Relaxed crystal structures

RbMnScSe3 (Cmcm), relaxed in r2SCAN+rVV10:
{"group": "Cmcm", "cell": {"a": 3.993, "b": 15.094, "c": 10.527}, "sites": [["Rb", "4c", 0, 0.2567, 0.25], ["Mn", "4c", 0, 0.5396, 0.25], ["Sc", "4a", 0, 0, 0], ["Se", "4c", 0, 0.9405, 0.25], ["Se", "8f", 0, 0.3797, 0.5478]]}

RbMnBr3 (P63/mmc), relaxed in r2SCAN+rVV10:
{"group": "P6_3/mmc", "cell": {"a": 7.415, "c": 6.341}, "sites": [["Rb", "2d", "1/3", "2/3", 0.75], ["Mn", "2a", 0, 0, 0], ["Br", "6h", 0.1666, 0.3332, 0.25]]}

Ba3MnSe5 (P63/m), relaxed in r2SCAN+rVV10:
{"group": "P6_3/m", "cell": {"a": 9.741, "c": 6.165}, "sites": [["Ba", "6h", 0.6378, 0.0113, 0.25], ["Mn", "2b", 0, 0, 0], ["Se", "6h", 0.2348, 0.995, 0.25], ["Se", "4f", "1/3", "2/3", 0.0551]]}

Rb9Mn2Se4Br5 (I4/mmm), relaxed in r2SCAN+rVV10:
{"group": "I4/mmm", "cell": {"a": 14.981, "c": 6.676}, "sites": [["Rb", "2a", 0, 0, 0], ["Rb", "8h", 0.3282, 0.3282, 0], ["Rb", "8i", 0.305, 0, 0], ["Mn", "4d", 0, 0.5, 0.25], ["Se", "8j", 0.1314, 0.5, 0], ["Br", "2b", 0, 0, 0.5], ["Br", "8h", 0.1636, 0.1636, 0]]}

Rb9Mn2Se4Cl5 (I4/mmm), relaxed in r2SCAN+rVV10:
{"group": "I4/mmm", "cell": {"a": 14.589, "c": 6.527}, "sites": [["Rb", "2a", 0, 0, 0], ["Rb", "8h", 0.3276, 0.3276, 0], ["Rb", "8i", 0.298, 0, 0], ["Mn", "4d", 0, 0.5, 0.25], ["Se", "8j", 0.1355, 0.5, 0], ["Cl", "2b", 0, 0, 0.5], ["Cl", "8h", 0.1633, 0.1633, 0]]}

Cs2MnSe2 (Ibam), relaxed in r2SCAN+rVV10:
{"group": "Ibam", "cell": {"a": 7.535, "b": 14.323, "c": 6.596}, "sites": [["Cs", "8j", 0.1611, 0.3512, 0], ["Mn", "4a", 0, 0, 0.25], ["Se", "8j", 0.1796, 0.0972, 0]]}

Ba3MnSe5 (P63/m), relaxed in r2SCAN+rVV10:
{"group": "P6_3/m", "cell": {"a": 9.796, "c": 6.275}, "sites": [["Ba", "6h", 0.6343, 0.0094, 0.25], ["Mn", "2a", 0, 0, 0.25], ["Se", "6h", 0.2519, 0.9969, 0.25], ["Se", "4f", "1/3", "2/3", 0.0586]]}
